Relaxed point defects in LiCu2I3 (Cmc21)

Each is one defect in a periodic cell, named by the atoms that it adds and removes. Nearby atoms may have rearranged, and its site needn't be the most stable one. Unless it was free, the lattice is the bulk crystal's, which may come from another functional.

One interstitial H atom (Cu16HI24Li8, charge +1), loosely relaxed in r2SCAN+rVV10:
49
Lattice="0 -7.4576 7.0664 0 -7.4576 -7.0664 12.9163 0 0" pbc="T T T"
I 2.194 -8.705 -4.483
I 10.653 -8.66 -4.47
I 4.253 -4.877 -4.494
I 8.66 -4.89 -4.481
I 6.442 -8.788 -4.357
I 12.693 -4.966 -4.409
H 1.291 -5.772 -3.844
Cu 8.613 -9.969 -3.518
Li 12.842 -9.954 -3.513
Cu 4.277 -9.949 -3.515
Cu 10.58 -6.275 -3.493
Li 6.486 -6.212 -3.523
Cu 2.683 -6.501 -3.351
I 2.246 -13.731 -0.923
I 10.649 -13.735 -0.936
I 4.227 -9.994 -0.929
I 8.684 -9.997 -0.935
I 2.229 -6.26 -0.874
I 10.653 -6.27 -0.923
I 4.228 -2.543 -0.918
I 8.689 -2.545 -0.93
I 6.46 -13.598 -0.829
I 12.912 -9.816 -0.808
I 6.443 -6.128 -0.818
I 12.911 -2.401 -0.782
Li 12.905 -12.449 -0.215
Cu 4.298 -12.426 -0.037
Cu 8.62 -12.41 -0.008
Cu 2.197 -8.715 0.031
Li 6.468 -8.724 -0.008
Cu 10.705 -8.691 0.01
Cu 8.615 -4.952 0.019
Li 12.848 -4.988 0.018
Cu 4.298 -4.947 0.039
Li 6.47 -1.271 -0.009
Cu 2.194 -1.236 -0.023
Cu 10.712 -1.23 0.009
I 10.648 -8.652 2.595
I 2.259 -8.649 2.612
I 4.217 -4.909 2.617
I 8.687 -4.919 2.6
I 6.456 -8.774 2.705
I 12.909 -5.085 2.726
Cu 2.189 -6.221 3.544
Li 6.459 -6.179 3.522
Cu 10.71 -6.232 3.54
Cu 4.305 -9.917 3.578
Cu 8.612 -9.935 3.565
Li 12.91 -9.712 3.602

One interstitial H atom (Cu16HI24Li8, charge -1), loosely relaxed in r2SCAN+rVV10:
49
Lattice="0 -7.4576 7.0664 0 -7.4576 -7.0664 12.9163 0 0" pbc="T T T"
I 6.605 -8.984 -4.614
I 2.164 -8.686 -4.527
I 10.7 -8.642 -4.462
I 8.469 -5.018 -4.449
I 12.853 -5.079 -4.334
Cu 10.632 -6.159 -3.597
Cu 8.723 -10 -3.505
Li 0.007 -9.932 -3.539
Li 6.04 -6.477 -3.463
Cu 4.498 -8.777 -3.177
Cu 3.305 -6.689 -3.144
H 4.628 -7.317 -2.538
I 2.132 -13.739 -0.974
I 10.629 -6.286 -0.972
I 4.158 -2.582 -0.977
I 8.718 -2.531 -0.993
I 10.627 -13.7 -0.91
I 6.417 -13.591 -0.925
I 4.152 -10.043 -0.927
I 8.607 -9.987 -0.925
I 2.114 -6.218 -0.883
I 12.867 -2.381 -0.857
I 12.871 -9.856 -0.824
I 6.525 -6.002 -0.734
Li 6.416 -1.291 -0.223
Cu 4.215 -12.494 -0.11
Li 6.33 -8.639 -0.079
Cu 8.555 -12.42 0.034
Cu 2.156 -8.659 0.012
Cu 10.675 -8.704 -0.016
Li 12.798 -4.961 -0.022
Cu 2.157 -1.238 -0.027
Cu 10.712 -1.212 0.017
Li 12.859 -12.442 0.071
Cu 4.229 -5.032 0.07
Cu 8.702 -4.905 0.063
I 4.128 -12.226 2.451
I 10.619 -8.69 2.577
I 2.14 -8.638 2.609
I 8.725 -4.969 2.636
I 4.168 -4.859 2.628
I 6.44 -8.768 2.673
I 12.858 -5.071 2.7
Li 6.368 -6.148 3.401
Cu 8.582 -10.04 3.479
Li 12.843 -9.986 3.483
Cu 4.236 -9.862 3.52
Cu 2.173 -6.203 3.498
Cu 10.735 -6.294 3.57

One interstitial H atom (Cu16HI24Li8, atomic moments summing to 0.8 μB), relaxed in r2SCAN+rVV10:
49
Lattice="0 -7.4576 7.0664 0 -7.4576 -7.0664 12.9163 0 0" pbc="T T T"
I 2.072 -8.696 -4.583
I 6.607 -8.883 -4.547
I 10.683 -8.643 -4.471
I 8.547 -4.994 -4.441
I 0.014 -5.11 -4.289
Cu 10.687 -6.169 -3.578
Cu 8.726 -10.024 -3.512
Li 12.837 -9.995 -3.502
Li 6.192 -6.363 -3.504
Cu 4.363 -8.977 -3.293
Cu 3.118 -6.699 -3.233
H 4.473 -7.447 -2.757
I 2.14 -13.685 -0.967
I 10.613 -6.294 -0.966
I 4.176 -2.559 -0.956
I 8.697 -2.55 -0.962
I 10.635 -13.715 -0.929
I 6.428 -13.57 -0.897
I 4.19 -9.968 -0.888
I 8.656 -10.009 -0.933
I 2.188 -6.231 -0.863
I 12.866 -2.382 -0.867
I 12.9 -9.859 -0.796
I 6.434 -6.08 -0.768
Li 6.43 -1.264 -0.199
Cu 4.228 -12.455 -0.113
Li 12.8 -4.973 -0.076
Cu 2.142 -1.211 -0.109
Cu 8.589 -12.433 0.043
Li 6.451 -8.693 0.011
Cu 10.701 -8.701 0
Cu 8.633 -4.951 0.024
Cu 10.705 -1.22 0.009
Li 12.834 -12.445 0.104
Cu 2.144 -8.661 0.066
Cu 4.243 -4.966 0.133
I 4.182 -12.246 2.476
I 10.63 -8.694 2.586
I 2.182 -8.603 2.641
I 8.688 -4.974 2.608
I 6.444 -8.761 2.724
I 12.853 -5.092 2.656
I 4.173 -4.744 2.68
Li 6.354 -6.13 3.436
Cu 8.604 -10.025 3.514
Li 12.861 -9.984 3.466
Cu 4.245 -9.869 3.539
Cu 2.185 -6.141 3.496
Cu 10.717 -6.287 3.553
